Relaxed surfaces of Si13Ta20 (C2/c)

Miller indices refer to the conventional cell with roughly a = 48.3 Å, b = 6.6 Å, c = 6.5 Å, beta = 92.5°. A slab's termination, or an adsorbate's site, needn't be the most stable one. Unless it was free, the lattice is the bulk crystal's, which may come from another functional.

A (010) slab (104 Si and 160 Ta atoms), relaxed in r2SCAN:
264
Lattice="6.5333 0 0 -2.0275 48.45 0 0 0 28.0128" pbc="T T F"
Si 4.988 11.75 7.55
Si 2.784 36.7 7.55
Ta 4.956 8.658 7.594
Ta 2.816 39.792 7.594
Ta 4.882 2.922 7.718
Si 4.912 5.811 7.721
Si 2.86 42.639 7.721
Ta 2.89 45.528 7.718
Si 4.9 0 7.761
Si 2.956 21.223 8.032
Si 4.816 27.227 8.032
Si 2.381 8.694 8.084
Si 4.772 15.146 8.132
Si 3 33.304 8.132
Si -1.142 39.756 8.084
Si 0.856 2.923 8.274
Si 0.383 45.527 8.274
Ta 0.393 10.416 8.543
Ta 0.847 38.034 8.543
Ta 4.692 19.421 8.637
Ta 4.719 23.019 8.613
Ta 3.053 25.431 8.613
Ta 3.08 29.029 8.637
Ta 3.066 13.303 8.727
Ta 3.012 16.967 8.665
Ta 4.76 31.483 8.665
Ta 4.707 35.147 8.727
Ta 2.79 4.611 8.847
Ta 0.483 7.084 8.817
Ta 0.756 41.366 8.817
Ta -1.551 43.839 8.847
Ta 2.788 1.246 8.867
Ta -1.549 47.204 8.867
Si 1.336 15.152 9.37
Si -0.183 21.216 9.405
Si 1.422 27.234 9.405
Si -0.097 33.298 9.37
Ta 3.808 10.439 9.454
Ta -0.533 17.082 9.548
Ta 1.772 31.368 9.548
Ta 3.965 38.011 9.454
Ta 1.742 19.326 9.586
Ta 1.735 23.117 9.56
Ta -0.496 25.333 9.56
Ta -0.503 29.124 9.586
Ta -0.472 13.153 9.683
Ta 1.711 35.297 9.683
Ta 6.025 1.213 9.838
Ta 6.03 4.652 9.82
Ta 3.805 7.094 9.783
Ta 3.968 41.356 9.783
Ta 1.742 43.798 9.82
Ta 1.747 47.237 9.838
Si 5.712 8.838 10.03
Si 2.061 39.612 10.03
Si 4.12 2.936 10.107
Si 3.653 45.514 10.107
Si 1.621 11.612 10.319
Si -0.382 36.838 10.319
Ta 3.874 21.231 10.578
Ta 3.898 27.219 10.578
Ta 1.639 8.897 10.732
Ta 3.856 15.276 10.658
Si 3.885 18.211 10.742
Si 3.886 24.225 10.707
Si 3.887 30.239 10.742
Ta 3.917 33.174 10.658
Ta -0.4 39.553 10.732
Si 1.633 0 10.91
Ta 1.657 2.942 10.892
Si 1.646 5.894 10.859
Si -0.407 42.556 10.859
Ta -0.418 45.508 10.892
Si 3.907 12.475 10.973
Si 3.866 35.975 10.973
Si 1.414 21.231 11.324
Si -0.175 27.219 11.324
Si -0.194 15.308 11.35
Si 1.433 33.142 11.35
Ta -0.476 19.461 11.645
Ta -0.471 23.014 11.625
Ta 1.71 25.436 11.625
Ta 1.715 28.989 11.645
Si 4.036 8.968 11.676
Ta 1.678 17.06 11.665
Ta -0.439 31.39 11.665
Si 3.736 39.482 11.676
Si 5.781 2.95 11.782
Ta 5.977 10.911 11.841
Ta 1.711 13.652 11.79
Ta -0.472 34.798 11.79
Ta 1.795 37.539 11.841
Si 1.992 45.5 11.782
Ta 3.847 1.173 12.017
Ta 3.858 4.742 11.985
Ta 5.966 7.101 11.951
Ta 1.806 41.349 11.951
Ta 3.915 43.708 11.985
Ta 3.925 47.277 12.017
Ta 5 13.7 12.848
Ta 2.758 19.478 12.801
Ta 2.765 23.004 12.77
Ta 5.007 25.446 12.77
Ta 5.014 28.972 12.801
Ta 2.772 34.75 12.848
Ta 2.657 10.941 12.881
Ta 4.982 17.054 12.861
Ta 2.79 31.396 12.861
Ta -1.418 37.509 12.881
Ta 2.733 7.121 13.002
Si 4.71 21.241 12.988
Si 3.062 27.209 12.988
Ta -1.494 41.329 13.002
Ta 0.574 1.184 13.115
Ta 0.58 4.755 13.077
Si 0.81 8.939 13.146
Si 3.038 15.351 13.141
Si 4.735 33.099 13.141
Si 0.429 39.511 13.146
Ta 0.659 43.695 13.077
Ta 0.666 47.266 13.115
Si 2.497 2.969 13.312
Si -1.258 45.481 13.312
Si 0.653 12.582 13.772
Si 0.607 18.273 13.844
Ta 0.604 21.25 13.81
Si 0.62 24.225 13.795
Ta 0.635 27.2 13.81
Si 0.633 30.177 13.844
Si 0.586 35.868 13.772
Ta 0.598 15.327 13.923
Ta 0.641 33.123 13.923
Ta 4.921 8.898 14.09
Ta 2.851 39.552 14.09
Si 4.9 0 14.217
Ta 4.916 2.975 14.203
Si 4.913 5.952 14.168
Si 4.866 11.643 14.241
Si 2.906 36.807 14.241
Si 2.859 42.498 14.168
Ta 2.857 45.475 14.203
Si 3.022 21.256 14.7
Si 4.75 27.194 14.7
Si 2.482 8.874 14.872
Si 4.709 15.286 14.867
Ta 4.939 19.47 14.936
Ta 4.946 23.041 14.898
Ta 2.826 25.409 14.898
Ta 2.833 28.98 14.936
Si 3.063 33.164 14.867
Si -1.243 39.576 14.872
Si 0.809 2.984 15.025
Ta 2.787 17.104 15.01
Ta 4.986 31.346 15.01
Si 0.43 45.466 15.025
Ta 2.863 13.284 15.132
Ta 4.91 35.166 15.132
Ta 2.754 1.221 15.242
Ta 2.761 4.747 15.212
Ta 0.537 7.171 15.151
Ta 0.519 10.525 15.164
Ta 0.72 37.925 15.164
Ta 0.702 41.279 15.151
Ta -1.522 43.703 15.212
Ta -1.515 47.229 15.242
Ta 1.662 19.483 16.028
Ta 1.673 23.052 15.996
Ta -0.433 25.398 15.996
Ta -0.423 28.967 16.028
Ta -0.447 17.124 16.062
Ta 1.686 31.326 16.062
Ta 3.808 10.573 16.223
Ta -0.458 13.314 16.172
Si -0.261 21.275 16.231
Si 1.5 27.175 16.231
Ta 1.697 35.136 16.172
Ta 3.964 37.877 16.223
Ta 3.842 7.165 16.348
Si 1.483 15.257 16.337
Si -0.244 33.193 16.337
Ta 3.931 41.285 16.348
Ta 5.991 1.211 16.388
Ta 5.996 4.764 16.368
Ta 1.777 43.686 16.368
Ta 1.782 47.239 16.388
Si 4.105 2.994 16.689
Si 5.713 8.917 16.662
Si 2.059 39.533 16.662
Si 3.667 45.456 16.689
Si 1.613 11.75 17.04
Si -0.374 36.7 17.04
Ta 3.862 21.283 17.121
Si 3.886 24.225 17.103
Ta 3.91 27.167 17.121
Si 3.874 18.331 17.154
Si 3.899 30.119 17.154
Si 1.633 0 17.306
Si 1.634 6.014 17.27
Ta 3.88 15.328 17.281
Ta 3.892 33.122 17.281
Si -0.395 42.436 17.27
Ta 1.645 2.994 17.434
Ta 1.664 8.949 17.355
Ta -0.425 39.501 17.355
Ta -0.406 45.456 17.434
Si 3.899 12.613 17.693
Si 3.874 35.837 17.693
Si 1.4 21.289 17.906
Si -0.161 27.161 17.906
Si -0.192 15.387 17.983
Si 1.431 33.063 17.983
Ta 1.715 17.131 18.23
Ta -0.511 19.573 18.193
Ta -0.506 23.012 18.175
Ta 1.745 25.438 18.175
Ta 1.75 28.877 18.193
Ta -0.476 31.319 18.23
Ta 5.992 11.072 18.33
Ta 1.781 37.378 18.33
Ta 3.777 4.899 18.427
Ta 3.995 43.551 18.427
Ta 3.785 1.108 18.453
Ta 6.053 7.143 18.464
Ta 1.72 41.307 18.464
Ta 3.988 47.342 18.453
Si 5.702 3.009 18.608
Si 4.184 9.073 18.643
Ta 1.712 13.786 18.559
Ta -0.473 34.664 18.559
Si 3.589 39.377 18.643
Si 2.07 45.441 18.608
Ta 2.731 22.979 19.146
Ta 5.041 25.471 19.146
Ta 5.037 17.141 19.195
Ta 2.729 19.614 19.165
Ta 5.043 28.836 19.165
Ta 2.736 31.309 19.195
Ta 2.507 7.258 19.348
Ta 2.454 10.922 19.285
Ta -1.215 37.528 19.285
Ta -1.268 41.192 19.348
Ta 0.8 1.206 19.4
Ta 0.827 4.804 19.376
Ta 0.412 43.646 19.376
Ta 0.439 47.244 19.4
Ta 5.127 13.809 19.47
Ta 2.645 34.641 19.47
Si 4.663 21.302 19.739
Si 3.109 27.148 19.739
Si 0.747 9.079 19.881
Si 3.138 15.531 19.928
Si 4.634 32.919 19.928
Si 0.492 39.371 19.881
Si 2.563 3.002 19.981
Si -1.324 45.448 19.981
Si 0.607 18.414 20.292
Ta 0.637 21.303 20.295
Si 0.62 24.225 20.252
Ta 0.602 27.147 20.295
Si 0.632 30.036 20.292
Ta 0.563 15.567 20.419
Ta 0.676 32.883 20.419
Si 0.531 12.475 20.463
Si 0.708 35.975 20.463

A (111) slab (78 Si and 120 Ta atoms), relaxed in r2SCAN:
198
Lattice="9.2554 0 0 1.6063 24.414 0 0 0 28.6762" pbc="T T F"
Si 9.347 9.564 7.415
Si 2.364 0.268 7.635
Ta 6.206 17.785 7.885
Ta 9.275 5.848 7.962
Ta 8.447 21.844 8.009
Ta 4.071 22 7.994
Si 4.68 3.678 8.161
Si 5.757 9.545 8.333
Si 3.389 9.665 8.337
Si 8.494 19.047 8.278
Si 3.958 19.061 8.282
Ta 7.62 11.276 8.381
Si 3.588 13.637 8.397
Si 8.745 13.586 8.432
Ta 0.103 1.347 8.481
Ta 6.141 14.089 8.475
Ta 1.535 11.642 8.611
Ta 3.839 16.288 8.556
Ta 8.545 16.28 8.591
Ta 6.254 23.901 8.602
Si 1.619 22.177 8.729
Ta 7.783 7.966 8.948
Si 1.221 3.731 9.041
Si 8.084 3.679 8.99
Ta 1.523 7.963 8.964
Ta 6.236 20.324 9.047
Ta 3.09 5.521 9.265
Ta 6.245 5.523 9.25
Ta 1.62 18.203 9.323
Ta 1.491 14.737 9.5
Ta 3.129 1.997 9.573
Ta 6.193 1.984 9.683
Ta 4.628 11.545 9.685
Si 6.167 16.235 9.73
Si 9.285 9.925 9.776
Ta 9.327 24.007 9.998
Ta 4.627 8.007 10.136
Ta 3.151 24.006 10.068
Si 5.063 22.3 10.235
Si 7.453 22.29 10.219
Si 6.804 12.625 10.43
Ta 9.336 20.548 10.409
Ta 3.163 20.565 10.429
Si 4.665 3.906 10.513
Ta 9.287 5.692 10.617
Si 2.512 12.785 10.672
Ta 4.711 18.213 10.748
Ta 7.713 18.2 10.741
Ta 2.37 10.007 10.827
Ta 6.93 9.988 10.792
Si 2.86 16.417 10.905
Si 9.699 16.551 10.924
Ta 7.861 14.81 11.045
Ta 9.314 2.224 11.07
Ta 4.666 14.397 11.061
Si 2.336 7.024 11.278
Si 6.972 7.026 11.256
Si 1.61 22.419 11.329
Ta 9.279 12.163 11.405
Ta 6.258 24.259 11.481
Ta 7.002 4.044 11.576
Ta 2.33 4.055 11.582
Ta 9.273 8.311 11.846
Si 4.691 10.088 11.914
Ta 6.251 20.742 11.984
Si 6.999 1.134 12.059
Si 2.35 1.162 12.053
Si 6.209 16.592 12.064
Ta 4.672 5.95 12.16
Ta 1.645 18.379 12.277
Ta 3.935 22.592 12.505
Ta 8.58 22.59 12.499
Ta 4.674 2.414 12.649
Ta 1.646 14.646 12.642
Si 9.294 4.205 12.727
Ta 3.083 11.903 12.93
Si 3.942 19.665 12.887
Si 8.578 19.657 12.868
Ta 0.04 0.037 13.02
Ta 6.203 12.335 12.979
Si 1.193 10.233 13.088
Si 8.055 10.34 13.074
Ta 3.921 16.749 13.235
Ta 8.557 16.723 13.227
Si 8.415 14.029 13.333
Ta 3.165 8.516 13.355
Ta 6.215 8.512 13.354
Ta 1.629 20.952 13.499
Si 4.095 14.051 13.635
Si 6.267 22.755 13.596
Ta 1.57 6.143 13.673
Ta 7.776 6.152 13.675
Ta 6.275 18.576 13.822
Si 3.473 4.381 13.883
Si 5.877 4.379 13.887
Ta 1.577 2.615 14.171
Ta 7.764 2.614 14.178
Ta 6.216 15.21 14.155
Si 4.726 10.478 14.321
Si 1.587 16.81 14.355
Ta 3.131 0.258 14.505
Ta 6.199 0.259 14.499
Ta 9.354 12.077 14.521
Si 2.841 22.907 14.793
Si 9.693 22.908 14.79
Ta 9.294 8.712 14.854
Si 2.219 13.236 15.042
Ta 4.744 21.145 15.003
Ta 7.793 21.136 15.001
Si 9.303 4.532 15.08
Ta 4.685 6.335 15.177
Si 7.154 13.258 15.343
Ta 3.149 18.771 15.321
Ta 9.354 18.775 15.323
Ta 2.393 10.538 15.442
Ta 7.012 10.565 15.449
Si 7.514 16.948 15.603
Si 5.121 17.054 15.588
Ta 4.668 2.837 15.656
Ta 9.366 14.952 15.698
Ta 3.231 15.385 15.746
Si 2.372 7.623 15.789
Si 6.991 7.63 15.809
Si 6.276 23.082 15.949
Ta 0.034 0.46 16.027
Ta 4.668 12.641 16.034
Ta 2.379 4.695 16.171
Ta 6.99 4.697 16.177
Ta 4.669 8.909 16.399
Ta 1.642 21.337 16.517
Si 2.357 1.712 16.623
Si 6.964 1.74 16.617
Si 9.36 10.695 16.612
Ta 9.318 6.546 16.692
Si 1.623 17.2 16.762
Ta 6.296 18.976 16.831
Ta 3.984 23.232 17.094
Ta 8.567 23.243 17.1
Ta 9.312 3.029 17.195
Si 4.703 4.869 17.347
Ta 6.29 15.125 17.271
Si 3.978 20.264 17.399
Si 8.597 20.261 17.42
Ta 4.649 0.649 17.606
Ta 7.708 12.478 17.632
Ta 1.648 12.89 17.615
Si 5.87 10.736 17.752
Si 3.454 10.87 17.771
Ta 3.944 17.281 17.849
Ta 1.603 9.075 17.929
Ta 7.856 9.087 17.935
Ta 8.639 17.3 17.884
Si 3.801 14.502 18.004
Ta 6.282 21.595 18.06
Ta 3.151 6.722 18.247
Si 8.766 14.662 18.246
Si 1.649 23.381 18.163
Ta 6.234 6.739 18.267
Si 1.251 4.988 18.441
Si 8.116 4.997 18.457
Ta 1.687 19.28 18.54
Ta 3.163 3.281 18.608
Ta 6.243 3.281 18.678
Si 9.402 11.053 18.946
Si 6.285 17.362 18.9
Ta 7.77 0.89 18.993
Ta 1.686 15.742 18.991
Ta 1.578 0.876 19.103
Ta 4.823 12.551 19.176
Ta 4.693 9.084 19.353
Ta 3.224 21.766 19.411
Ta 9.324 21.765 19.426
Ta 9.334 6.964 19.629
Si 5.093 23.557 19.635
Ta 4.791 19.325 19.712
Ta 7.787 19.322 19.728
Si 7.486 23.608 19.686
Si 4.695 5.11 19.947
Ta 9.316 3.386 20.074
Ta 2.475 10.999 20.12
Ta 7.024 11.008 20.086
Ta 4.778 15.646 20.065
Ta 4.605 1.526 20.195
Ta 9.428 13.199 20.202
Si 6.825 13.701 20.244
Si 2.726 13.651 20.28
Ta 7.949 16.011 20.295
Si 2.925 17.623 20.339
Si 9.812 17.742 20.343
Si 2.356 8.227 20.394
Si 7.076 8.241 20.398
Si 1.633 23.61 20.515
Ta 2.243 5.288 20.682
Ta 7.122 5.443 20.668
Ta 6.294 21.439 20.714
Ta 9.364 9.503 20.791
Si 2.344 2.606 21.041
Si 6.222 17.723 21.261

A (021) slab (104 Si and 160 Ta atoms), relaxed in r2SCAN with the first 99 atoms held:
264
Lattice="14.6189 0 0 6.4034 24.2293 0 0 0 26.8411" pbc="T T F"
Ta 5.678 19.625 11.337
Ta 20.296 23.176 11.268
Si 5.388 15.423 11.364
Ta 15.385 4.879 11.648
Si 15.675 9.081 11.621
Ta 0.766 1.328 11.717
Si 12.101 9.084 11.783
Si 9.413 11.785 11.816
Ta 7.155 13.447 11.912
Ta 7.158 17.275 11.858
Si 7.48 21.413 11.9
Ta 9.534 9.025 12.039
Si 18.472 21.414 11.956
Ta 11.969 4.888 12.125
Si 9.515 6.072 12.106
Si 9.524 0.151 12.225
Ta 7.083 1.337 12.216
Ta 11.968 1.337 12.19
Ta 9.525 3.109 12.17
Ta 7.084 4.885 12.151
Si 15.842 12.739 12.24
Si 15.927 18.459 12.323
Ta 15.928 21.423 12.281
Si 3.318 8.994 12.382
Si 7.005 8.995 12.447
Ta 3.769 13.457 12.448
Ta 13.485 13.87 12.372
Ta 15.907 15.506 12.388
Ta 13.495 17.278 12.399
Ta 18.376 17.284 12.364
Ta 3.664 4.893 12.619
Si 13.385 21.426 12.606
Ta 3.665 1.346 12.687
Si 9.757 21.427 12.66
Ta 10.051 17.286 12.82
Ta 10.118 13.881 12.946
Ta 5.105 10.678 12.969
Ta 5.172 7.273 13.095
Ta 11.558 23.213 13.228
Si 1.839 3.133 13.309
Si 5.466 3.132 13.255
Ta 11.559 19.666 13.295
Ta 16.347 7.281 13.516
Ta 13.935 9.053 13.527
Ta 16.357 10.689 13.543
Ta 11.454 11.102 13.467
Si 8.218 15.564 13.468
Si 11.905 15.566 13.532
Ta 13.914 3.136 13.634
Si 13.915 6.1 13.591
Ta 11.467 7.275 13.551
Si 13.915 0.179 13.69
Si 14.001 11.82 13.675
Ta 5.698 21.45 13.745
Ta 8.14 23.222 13.699
Ta 17.874 23.222 13.725
Si 5.709 18.487 13.809
Ta 8.14 19.674 13.764
Ta 17.873 19.671 13.79
Ta 5.689 15.534 13.875
Si 7.743 3.146 14.014
Si 11.37 3.145 13.959
Ta 8.069 11.112 14.002
Ta 8.066 7.284 14.057
Si 5.81 12.774 14.099
Si 17.742 15.475 14.132
Ta 14.457 23.231 14.198
Si 14.168 15.478 14.293
Ta 14.457 19.68 14.266
Ta 9.546 1.383 14.646
Ta 9.545 4.934 14.578
Si 9.835 9.136 14.551
Si 6.261 9.139 14.712
Si 3.574 11.84 14.745
Ta 15.934 13.502 14.842
Ta 15.937 17.33 14.787
Si 16.259 21.468 14.83
Si 12.632 21.469 14.885
Si 3.675 6.127 15.035
Ta 3.695 9.08 14.969
Ta 1.244 1.392 15.145
Ta 6.128 1.392 15.119
Ta 3.686 3.164 15.099
Ta 6.13 4.943 15.054
Ta 15.863 4.94 15.08
Si 3.685 0.206 15.154
Si 10.002 12.794 15.169
Ta 10.088 21.478 15.21
Si 12.098 9.048 15.312
Ta 7.645 13.925 15.301
Ta 10.067 15.561 15.317
Ta 7.655 17.333 15.328
Ta 12.536 17.339 15.293
Si 10.088 18.514 15.253
Si 15.785 9.05 15.376
Ta 12.548 13.512 15.377
Ta 12.443 4.948 15.549
Si 7.545 21.481 15.535
Si 18.536 21.482 15.589
Si 13.518 3.019 7.379
Si 5.322 15.612 7.523
Si 10.99 11.892 7.629
Ta 11.042 8.887 7.668
Ta 11.049 3.087 7.809
Si 11.018 6.052 7.79
Ta 13.183 10.596 7.805
Si 8.432 3.03 7.922
Ta 13.316 7.324 7.928
Ta 17.453 21.329 7.929
Si 17.432 24.178 7.873
Ta 8.443 6.801 8.033
Ta 8.565 10.983 8.012
Si 17.54 12.496 8.044
Si 17.426 18.496 8
Si 4.687 3.035 8.059
Si 14.806 15.478 8.107
Ta 17.438 15.456 8.053
Ta 19.764 19.705 8.126
Ta 19.763 22.954 8.062
Ta 14.861 23.496 8.189
Si 6.893 8.979 8.299
Si 11.06 15.16 8.341
Ta 14.851 19.17 8.272
Ta 5.17 10.962 8.434
Ta 5.038 7.244 8.467
Si 13.333 21.342 8.53
Si 3.258 9.197 8.575
Si 15.318 11.65 8.576
Ta 11.522 23.119 8.615
Ta 11.521 19.565 8.692
Si 7.021 12.851 8.787
Si 9.673 21.347 8.813
Ta 6.517 1.308 8.916
Ta 6.494 4.812 8.855
Ta 12.846 17.096 9.014
Ta 15.355 3.058 9.103
Si 15.402 5.998 9.093
Ta 15.341 8.992 9.078
Ta 12.947 13.347 9.09
Si 0.775 0.137 9.211
Ta 12.897 1.259 9.313
Ta 3.29 4.814 9.306
Ta 12.913 4.846 9.259
Ta 7.089 15.48 9.322
Si 7.192 18.365 9.327
Ta 7.134 21.351 9.313
Ta 3.282 1.317 9.375
Si 9.122 8.885 9.392
Ta 4.657 13.84 9.418
Ta 9.701 17.104 9.521
Ta 4.679 17.258 9.541
Si 12.852 9.015 9.614
Ta 9.516 13.312 9.607
Si 15.55 21.361 9.607
Ta 9.507 4.84 9.731
Ta 9.52 1.292 9.788
Si 19.207 21.368 9.794
Ta 15.974 13.761 9.934
Ta 10.911 10.622 9.995
Ta 15.895 17.232 9.958
Ta 11.021 7.256 10.223
Si 7.713 3.079 10.315
Si 11.316 3.077 10.313
Ta 17.385 19.645 10.434
Ta 17.388 23.123 10.358
Ta 5.143 9.029 10.542
Si 14.093 15.448 10.459
Ta 2.692 7.278 10.557
Ta 7.569 7.253 10.614
Ta 7.577 10.665 10.562
Ta 17.278 11.029 10.578
Si 17.722 15.487 10.597
Ta 5.142 3.087 10.722
Si 5.131 6.062 10.733
Si 5.145 0.129 10.837
Si 5.252 11.834 10.784
Ta 9.105 19.603 10.825
Ta 13.984 19.64 10.825
Ta 11.553 21.382 10.773
Ta 13.994 23.128 10.767
Ta 9.095 23.156 10.756
Ta 11.526 15.456 10.941
Si 11.554 18.392 10.94
Si 2.544 3.094 10.991
Ta 13.923 11.101 11.006
Si 13.62 3.085 11.057
Ta 13.911 7.228 11.131
Si 11.629 12.705 11.171
Si 8.898 15.391 11.163
Ta 12.466 1.446 15.564
Ta 18.844 17.294 15.692
Ta 13.88 10.718 15.923
Ta 4.296 13.937 15.915
Ta 13.934 7.324 15.986
Ta 20.324 23.267 16.124
Si 10.638 3.188 16.236
Ta 5.7 19.727 16.206
Si 14.302 3.196 16.282
Si 8.079 6.18 16.412
Ta 5.632 11.188 16.375
Si 16.998 15.585 16.375
Si 8.092 0.211 16.505
Ta 8.047 3.195 16.532
Ta 10.526 7.342 16.492
Ta 8.082 9.136 16.506
Ta 10.599 10.738 16.533
Si 8.217 11.828 16.512
Ta 5.566 7.343 16.64
Si 6.116 15.633 16.57
Si 14.508 18.585 16.622
Ta 16.972 19.759 16.728
Ta 14.48 21.5 16.693
Ta 16.945 23.29 16.65
Ta 16.895 11.201 16.835
Ta 14.443 15.523 16.804
Ta 11.999 19.695 16.838
Ta 12.005 23.324 16.769
Ta 2.323 7.4 16.88
Si 5.465 3.193 17.049
Ta 8.657 23.265 16.998
Ta 8.683 19.774 17.067
Si 14.638 12.714 17.241
Ta 3.727 5.015 17.293
Si 11.795 15.503 17.281
Ta 3.733 1.389 17.386
Si 1.901 3.199 17.367
Ta 10.13 17.41 17.527
Si 3.996 9.349 17.637
Ta 10.032 13.473 17.579
Si 8.344 15.546 17.595
Ta 0.326 1.088 17.748
Ta 14.944 5.34 17.677
Ta 12.504 9.105 17.841
Si 15.083 9.104 17.764
Ta 9.875 4.913 17.889
Ta 6.762 13.416 17.936
Ta 6.758 17.744 17.911
Si 10.408 21.542 17.923
Ta 9.866 1.532 17.955
Ta 12.443 3.248 18.002
Si 12.357 6.021 17.984
Si 12.341 11.863 17.99
Si 6.8 21.472 17.963
Si 12.364 0.436 18.069
Ta 16.342 17.346 18.058
Ta 18.898 21.803 18.081
Ta 6.698 5.038 18.229
Ta 16.508 14.021 18.219
Ta 4.18 15.675 18.228
Si 18.8 18.398 18.152
Ta 6.72 1.395 18.311
Si 4.207 12.853 18.348
Ta 13.101 17.417 18.407
Si 9.95 9.095 18.53
Si 6.211 9.267 18.482
Ta 8.016 7.429 18.62
Ta 8.127 10.899 18.695
Ta 13.18 14.1 18.748
Si 16.388 21.482 18.679
Ta 14.506 19.784 18.844
Si 12.683 21.562 18.755
Ta 14.577 23.306 18.767
Si 8.331 3.255 19.234
Si 14.914 15.763 19.513
